Relaxed surfaces of Pd3Ge4 (R-3m)

Miller indices refer to the conventional cell with roughly a = 4.0 Å, c = 27.3 Å. A slab's termination, or an adsorbate's site, needn't be the most stable one. Unless it was free, the lattice is the bulk crystal's, which may come from another functional.

A (10-11) slab (12 Ge and 9 Pd atoms), relaxed in RPBE:
21
Lattice="4.0257 0 0 -2.0129 9.2767 0 0 0 23.8309" pbc="T T F"
Ge -0.004 5.238 7.595
Ge 2.008 1.115 7.682
Pd -0.005 2.694 8.248
Pd 2.011 6.55 8.73
Pd -0.004 0.057 8.937
Ge 2.007 3.974 9.06
Ge -0.003 7.915 9.727
Ge -0.001 1.756 10.775
Ge 2.014 5.783 11.141
Pd 2.012 3.217 11.638
Pd 2.013 0.437 11.915
Pd 0.001 6.933 12.193
Ge -0.001 4.367 12.689
Ge 2.014 8.394 13.056
Ge 2.016 2.236 14.104
Ge 0.005 6.176 14.771
Pd 0.004 0.817 14.893
Pd 0.002 3.601 15.101
Pd 2.018 7.456 15.583
Ge 0.004 9.035 16.148
Ge 2.017 4.912 16.236

A (10-11) slab with H added as an adsorbate (24 Ge, 1 H and 18 Pd atoms), relaxed in RPBE with the first 22 atoms held:
43
Lattice="8.0514 0 0 -2.0129 9.2767 0 0 0 23.8309" pbc="T T F"
Ge -0.004 5.238 6.345
Ge 4.022 5.238 6.345
Ge 2.008 1.115 6.432
Ge 6.034 1.115 6.432
Pd -0.005 2.694 6.998
Pd 4.02 2.694 6.998
Pd 2.011 6.55 7.48
Pd 6.036 6.55 7.48
Pd -0.004 0.057 7.687
Pd 4.022 0.057 7.687
Ge 2.007 3.974 7.81
Ge 6.033 3.974 7.81
Ge -0.003 7.915 8.477
Ge 4.023 7.915 8.477
Ge -0.001 1.756 9.525
Ge 4.025 1.756 9.525
Ge 2.014 5.783 9.891
Ge 6.039 5.783 9.891
Pd 2.012 3.217 10.388
Pd 6.038 3.217 10.388
Pd 2.013 0.437 10.665
Pd 6.039 0.437 10.665
Pd 0.002 6.935 10.94
Pd 4.024 6.947 11.051
Ge -0.011 4.395 11.416
Ge 4.037 4.356 11.401
Ge 1.984 8.448 11.783
Ge 6.069 8.444 11.833
Ge 6.074 1.945 12.826
Ge 2.016 2.614 12.949
Ge 4.009 6.039 13.547
Ge -0.098 6.287 13.528
Pd 3.674 0.814 13.684
Pd 0.299 0.895 13.701
Pd 4.343 3.528 13.832
Pd -0.264 3.682 13.838
Pd 2.076 7.422 14.263
Pd 5.818 7.568 14.372
Ge 5.948 0.003 14.754
Ge 1.963 4.797 14.928
Ge 6.028 5.087 15.128
Ge -0.028 8.73 15.052
H 5.92 0.585 16.216

A (10-11) slab with H added as an adsorbate (24 Ge, 1 H and 18 Pd atoms), relaxed in RPBE with the first 22 atoms held:
43
Lattice="8.0514 0 0 -2.0129 9.2767 0 0 0 23.8309" pbc="T T F"
Ge -0.004 5.238 6.345
Ge 4.022 5.238 6.345
Ge 2.008 1.115 6.432
Ge 6.034 1.115 6.432
Pd -0.005 2.694 6.998
Pd 4.02 2.694 6.998
Pd 2.011 6.55 7.48
Pd 6.036 6.55 7.48
Pd -0.004 0.057 7.687
Pd 4.022 0.057 7.687
Ge 2.007 3.974 7.81
Ge 6.033 3.974 7.81
Ge -0.003 7.915 8.477
Ge 4.023 7.915 8.477
Ge -0.001 1.756 9.525
Ge 4.025 1.756 9.525
Ge 2.014 5.783 9.891
Ge 6.039 5.783 9.891
Pd 2.012 3.217 10.388
Pd 6.038 3.217 10.388
Pd 2.013 0.437 10.665
Pd 6.039 0.437 10.665
Pd 0.003 6.944 10.961
Pd 4.024 6.939 10.973
Ge -0.002 4.371 11.431
Ge 4.026 4.357 11.471
Ge 6.041 8.419 11.846
Ge 2.012 8.441 11.864
Ge 1.976 2.151 12.807
Ge 6.069 2.152 12.809
Ge 4.024 6.102 13.514
Ge 0.007 6.164 13.503
Pd 0.005 0.784 13.772
Pd 4.016 0.811 13.848
Pd -0.003 3.574 13.841
Pd 4.019 3.546 13.943
Pd 2.031 7.396 14.394
Pd 6.026 7.388 14.384
Ge 4.04 8.927 14.921
H 4.014 2.139 15.018
Ge 1.983 4.862 15.004
Ge 6.068 4.855 15.004
Ge -0.009 8.89 14.962

A (10-11) slab (24 Ge and 18 Pd atoms), relaxed in RPBE with the first 22 atoms held:
42
Lattice="8.0514 0 0 -2.0129 9.2767 0 0 0 23.8309" pbc="T T F"
Ge -0.004 5.238 6.345
Ge 4.022 5.238 6.345
Ge 2.008 1.115 6.432
Ge 6.034 1.115 6.432
Pd -0.005 2.694 6.998
Pd 4.02 2.694 6.998
Pd 2.011 6.55 7.48
Pd 6.036 6.55 7.48
Pd -0.004 0.057 7.687
Pd 4.022 0.057 7.687
Ge 2.007 3.974 7.81
Ge 6.033 3.974 7.81
Ge -0.003 7.915 8.477
Ge 4.023 7.915 8.477
Ge -0.001 1.756 9.525
Ge 4.025 1.756 9.525
Ge 2.014 5.783 9.891
Ge 6.039 5.783 9.891
Pd 2.012 3.217 10.388
Pd 6.038 3.217 10.388
Pd 2.013 0.437 10.665
Pd 6.039 0.437 10.665
Pd -0.002 6.935 10.953
Pd 4.027 6.941 10.964
Ge -0.006 4.389 11.445
Ge 4.035 4.37 11.43
Ge 2 8.442 11.796
Ge 6.051 8.415 11.856
Ge 6.052 2.005 12.805
Ge 2.019 2.56 12.95
Ge 4.03 6.132 13.51
Ge -0.111 6.275 13.542
Pd 3.814 0.839 13.674
Pd 0.216 0.899 13.664
Pd 4.289 3.593 13.86
Pd -0.247 3.684 13.867
Pd 2.037 7.424 14.233
Pd 5.865 7.584 14.431
Ge 5.996 0.049 14.861
Ge 1.994 4.826 14.914
Ge -0.004 8.83 15.004
Ge 6.011 5.097 15.135

A (10-11) slab with CO added as an adsorbate (1 C, 24 Ge, 1 O and 18 Pd atoms), relaxed in RPBE with the first 22 atoms held:
44
Lattice="8.0514 0 0 -2.0129 9.2767 0 0 0 23.8309" pbc="T T F"
Ge -0.004 5.238 6.345
Ge 4.022 5.238 6.345
Ge 2.008 1.115 6.432
Ge 6.034 1.115 6.432
Pd -0.005 2.694 6.998
Pd 4.02 2.694 6.998
Pd 2.011 6.55 7.48
Pd 6.036 6.55 7.48
Pd -0.004 0.057 7.687
Pd 4.022 0.057 7.687
Ge 2.007 3.974 7.81
Ge 6.033 3.974 7.81
Ge -0.003 7.915 8.477
Ge 4.023 7.915 8.477
Ge -0.001 1.756 9.525
Ge 4.025 1.756 9.525
Ge 2.014 5.783 9.891
Ge 6.039 5.783 9.891
Pd 2.012 3.217 10.388
Pd 6.038 3.217 10.388
Pd 2.013 0.437 10.665
Pd 6.039 0.437 10.665
Pd 4.021 6.938 10.898
Pd 0.006 6.886 11.016
Ge 4.017 4.368 11.444
Ge 0.01 4.243 11.667
Ge 6.032 8.398 11.721
Ge 2.021 8.43 11.778
Ge 1.999 2.242 12.817
Ge 6.007 2.496 12.89
Ge 3.967 6.302 13.446
Pd -0.164 0.842 13.521
Pd 4.128 0.907 13.612
Ge -0.003 6.032 13.602
Pd 3.895 3.718 13.892
Pd 6.09 7.477 14.226
Pd 0.08 3.519 14.289
Pd 1.886 7.554 14.288
Ge -0.038 9.222 14.665
Ge 4.013 8.901 14.891
Ge 5.887 5.009 15.048
Ge 2.113 5.13 15.163
C 0.045 2.782 16.121
O -0.013 2.435 17.22

A (10-11) slab with CO added as an adsorbate (1 C, 24 Ge, 1 O and 18 Pd atoms), relaxed in RPBE with the first 22 atoms held:
44
Lattice="8.0514 0 0 -2.0129 9.2767 0 0 0 23.8309" pbc="T T F"
Ge -0.004 5.238 6.345
Ge 4.022 5.238 6.345
Ge 2.008 1.115 6.432
Ge 6.034 1.115 6.432
Pd -0.005 2.694 6.998
Pd 4.02 2.694 6.998
Pd 2.011 6.55 7.48
Pd 6.036 6.55 7.48
Pd -0.004 0.057 7.687
Pd 4.022 0.057 7.687
Ge 2.007 3.974 7.81
Ge 6.033 3.974 7.81
Ge -0.003 7.915 8.477
Ge 4.023 7.915 8.477
Ge -0.001 1.756 9.525
Ge 4.025 1.756 9.525
Ge 2.014 5.783 9.891
Ge 6.039 5.783 9.891
Pd 2.012 3.217 10.388
Pd 6.038 3.217 10.388
Pd 2.013 0.437 10.665
Pd 6.039 0.437 10.665
Pd 4.037 6.948 10.946
Pd -0.011 6.918 11.01
Ge 4.027 4.352 11.452
Ge 0 4.301 11.56
Ge 2.014 8.445 11.798
Ge 6.038 8.477 11.882
Ge 2.067 2.21 12.807
Ge 6.018 2.182 12.78
Ge 4.09 6.184 13.466
Ge -0.022 6.048 13.563
Pd 4.065 0.799 13.739
Pd -0.01 0.856 13.901
Pd 4.07 3.599 13.879
Pd -0.009 3.544 14.151
Pd 2.006 7.381 14.252
Pd 6.086 7.439 14.413
Ge 0.069 8.911 14.876
Ge 2.115 4.916 15.033
Ge 3.997 8.816 14.984
Ge 5.972 4.946 15.112
C -0.013 2.22 15.7
O 0.003 2.032 16.85
